Relaxed structures: Fm-3m NaH(100) on P63/mmc InSe(0001)

6 cells of NaH(100) on 5 of InSe(0001), with [01-1] along [1-100]; the film is strained by +3.6% and −0.3% in the plane and −0.4% along its normal. The learned potential PET-MAD placed the film on the substrate, for up to three pairs of terminations. DFT then relaxed up to 6 Å on each side of the interface, with the rest of the substrate held and the rest of the film rigid, and the same atoms of each slab alone.

The interface (48 H, 30 In, 48 Na and 30 Se atoms), relaxed in r2SCAN+rVV10:
156
Lattice="0 6.9726 0 -10.0641 -3.4863 0 0 0 56" pbc="T T F"
Se -10.058 -1.156 7.068
Se -6.032 -1.156 7.068
Se -8.045 2.33 7.068
Se -4.019 2.33 7.068
Se -2.006 5.816 7.068
In -8.045 -2.317 8.337
In -10.058 1.17 8.337
In -6.033 1.17 8.337
In -2.007 1.17 8.337
In -4.02 4.656 8.337
In -8.051 -2.324 11.135
In -6.038 1.162 11.135
In -2.013 1.162 11.135
In -4.026 4.648 11.135
In 0 4.648 11.135
Se -6.038 -1.162 12.403
Se -8.051 2.324 12.403
Se -4.026 2.324 12.403
Se 0 2.324 12.403
Se -2.013 5.811 12.403
Se -8.051 -2.324 15.532
Se -6.038 1.162 15.532
Se -2.013 1.162 15.532
Se -4.026 4.648 15.532
Se 0 4.648 15.532
In -6.038 -1.162 16.799
In -8.051 2.324 16.799
In -4.026 2.324 16.799
In 0 2.324 16.799
In -2.013 5.811 16.799
In -6.038 -1.162 19.59
In -8.051 2.324 19.59
In -4.026 2.324 19.59
In 0 2.324 19.59
In -2.013 5.811 19.59
Se -8.051 -2.324 20.858
Se -6.038 1.162 20.858
Se -2.013 1.162 20.858
Se -4.026 4.648 20.858
Se 0 4.648 20.858
Se -6.038 -1.162 23.987
Se -8.051 2.324 23.987
Se -4.026 2.324 23.987
Se 0 2.324 23.987
Se -2.013 5.811 23.987
In -8.052 -2.324 25.249
In -6.038 1.162 25.25
In -4.026 4.65 25.248
In 0.001 4.649 25.249
In -2.013 1.162 25.25
In -8.037 -2.345 28.035
In -6.045 1.141 28.034
In -2.005 1.142 28.034
In -4.023 4.63 28.037
In -0.011 4.628 28.035
Se -10.058 -1.178 29.295
Se -6.035 -1.171 29.312
Se -8.055 2.309 29.298
Se -4.025 2.306 29.287
Se -2.013 5.802 29.314
H -8.993 -2.853 32.372
Na -7.321 -1.108 32.36
Na -3.966 -1.108 32.352
H -9.004 0.631 32.373
H -5.645 0.639 32.371
H -2.288 0.64 32.371
Na -7.319 2.378 32.376
Na -3.966 2.377 32.391
Na -0.614 2.378 32.379
H -5.639 4.111 32.38
H -2.292 4.11 32.381
Na -0.612 5.865 32.358
Na -8.997 -2.853 34.738
H -7.321 -1.109 34.743
H -3.966 -1.108 34.742
Na -8.999 0.634 34.738
Na -5.644 0.63 34.739
Na -2.288 0.631 34.739
H -7.321 2.376 34.748
H -0.611 2.376 34.749
Na -5.643 4.122 34.739
Na -2.288 4.123 34.74
H -0.612 5.864 34.743
H -3.966 2.375 34.752
H -8.998 -2.852 37.113
Na -7.321 -1.109 37.113
Na -3.966 -1.109 37.113
H -8.998 0.634 37.113
H -5.643 0.634 37.113
H -2.289 0.634 37.113
Na -7.321 2.377 37.113
Na -3.966 2.377 37.113
Na -0.611 2.377 37.113
H -5.643 4.12 37.113
H -2.289 4.12 37.113
Na -0.611 5.863 37.113
Na -8.998 -2.852 39.482
H -7.321 -1.109 39.482
H -3.966 -1.109 39.482
Na -8.998 0.634 39.482
Na -5.643 0.634 39.482
Na -2.289 0.634 39.482
H -7.321 2.377 39.482
H -3.966 2.377 39.482
H -0.611 2.377 39.482
Na -5.643 4.12 39.482
Na -2.289 4.12 39.482
H -0.611 5.863 39.482
H -8.998 -2.852 41.85
Na -7.321 -1.109 41.85
Na -3.966 -1.109 41.85
H -8.998 0.634 41.85
H -5.643 0.634 41.85
H -2.289 0.634 41.85
Na -7.321 2.377 41.85
Na -3.966 2.377 41.85
Na -0.611 2.377 41.85
H -5.643 4.12 41.85
H -2.289 4.12 41.85
Na -0.611 5.863 41.85
Na -8.998 -2.852 44.219
H -7.321 -1.109 44.219
H -3.966 -1.109 44.219
Na -8.998 0.634 44.219
Na -5.643 0.634 44.219
Na -2.289 0.634 44.219
H -7.321 2.377 44.219
H -3.966 2.377 44.219
H -0.611 2.377 44.219
Na -5.643 4.12 44.219
Na -2.289 4.12 44.219
H -0.611 5.863 44.219
H -8.997 -2.846 46.576
Na -7.31 -1.102 46.581
Na -3.955 -1.102 46.581
H -8.997 0.64 46.576
H -5.642 0.64 46.576
H -2.287 0.64 46.576
Na -7.31 2.384 46.581
Na -3.955 2.384 46.581
Na -0.601 2.384 46.581
H -5.642 4.126 46.576
H -2.287 4.126 46.576
Na -0.601 5.87 46.581
Na -8.996 -2.852 48.935
Na -8.996 0.634 48.935
Na -5.641 0.634 48.935
Na -2.286 0.634 48.935
Na -5.641 4.121 48.935
Na -2.286 4.121 48.935
H -7.323 -1.104 48.958
H -3.969 -1.104 48.958
H -7.323 2.382 48.958
H -3.969 2.382 48.958
H -0.614 2.382 48.958
H -0.614 5.868 48.958

The strained slab of Fm-3m NaH(100) alone (48 H and 48 Na atoms), relaxed in r2SCAN+rVV10:
96
Lattice="0 6.9726 0 -10.0641 -3.4863 0 0 0 30.24" pbc="T T F"
H -8.997 -2.847 6.835
H -8.996 0.639 6.835
H -5.641 0.64 6.836
H -2.287 0.641 6.836
Na -7.312 2.376 6.849
Na -0.605 2.376 6.849
H -5.643 4.128 6.834
H -2.288 4.129 6.832
Na -0.602 5.862 6.85
Na -7.315 -1.109 6.851
Na -3.96 -1.107 6.85
Na -3.959 2.38 6.851
Na -8.993 -2.857 9.211
H -7.319 -1.106 9.215
H -3.965 -1.103 9.213
Na -8.992 0.63 9.212
Na -5.637 0.629 9.213
Na -2.283 0.632 9.209
H -7.319 2.38 9.214
H -3.964 2.385 9.212
H -0.61 2.382 9.213
Na -5.637 4.119 9.212
Na -2.284 4.123 9.21
H -0.61 5.868 9.214
H -8.996 -2.852 11.562
Na -7.318 -1.109 11.562
Na -3.964 -1.109 11.562
H -8.996 0.634 11.562
H -5.641 0.634 11.562
H -2.287 0.634 11.562
Na -7.318 2.377 11.562
Na -3.964 2.377 11.562
Na -0.609 2.377 11.562
H -5.641 4.12 11.562
H -2.287 4.12 11.562
Na -0.609 5.864 11.562
Na -8.996 -2.852 13.931
H -7.318 -1.109 13.931
H -3.964 -1.109 13.931
Na -8.996 0.634 13.931
Na -5.641 0.634 13.931
Na -2.287 0.634 13.931
H -7.318 2.377 13.931
H -3.964 2.377 13.931
H -0.609 2.377 13.931
Na -5.641 4.12 13.931
Na -2.287 4.12 13.931
H -0.609 5.864 13.931
H -8.996 -2.852 16.3
Na -7.318 -1.109 16.3
Na -3.964 -1.109 16.3
H -8.996 0.634 16.3
H -5.641 0.634 16.3
H -2.287 0.634 16.3
Na -7.318 2.377 16.3
Na -3.964 2.377 16.3
Na -0.609 2.377 16.3
H -5.641 4.12 16.3
H -2.287 4.12 16.3
Na -0.609 5.864 16.3
Na -8.996 -2.852 18.668
H -7.318 -1.109 18.668
H -3.964 -1.109 18.668
Na -8.996 0.634 18.668
Na -5.641 0.634 18.668
Na -2.287 0.634 18.668
H -7.318 2.377 18.668
H -3.964 2.377 18.668
H -0.609 2.377 18.668
Na -5.641 4.12 18.668
Na -2.287 4.12 18.668
H -0.609 5.864 18.668
H -8.994 -2.846 21.025
Na -7.308 -1.102 21.03
Na -3.953 -1.102 21.03
H -8.994 0.64 21.025
H -5.64 0.64 21.025
H -2.285 0.64 21.025
Na -7.308 2.384 21.03
Na -3.953 2.384 21.03
Na -0.599 2.384 21.03
H -5.64 4.126 21.025
H -2.285 4.126 21.025
Na -0.599 5.87 21.03
Na -8.993 -2.852 23.384
H -7.321 -1.104 23.408
H -3.966 -1.104 23.408
Na -8.993 0.635 23.384
Na -5.639 0.635 23.384
Na -2.284 0.635 23.384
H -7.321 2.382 23.408
H -3.966 2.382 23.408
H -0.612 2.382 23.408
Na -5.639 4.121 23.384
Na -2.284 4.121 23.384
H -0.612 5.868 23.408
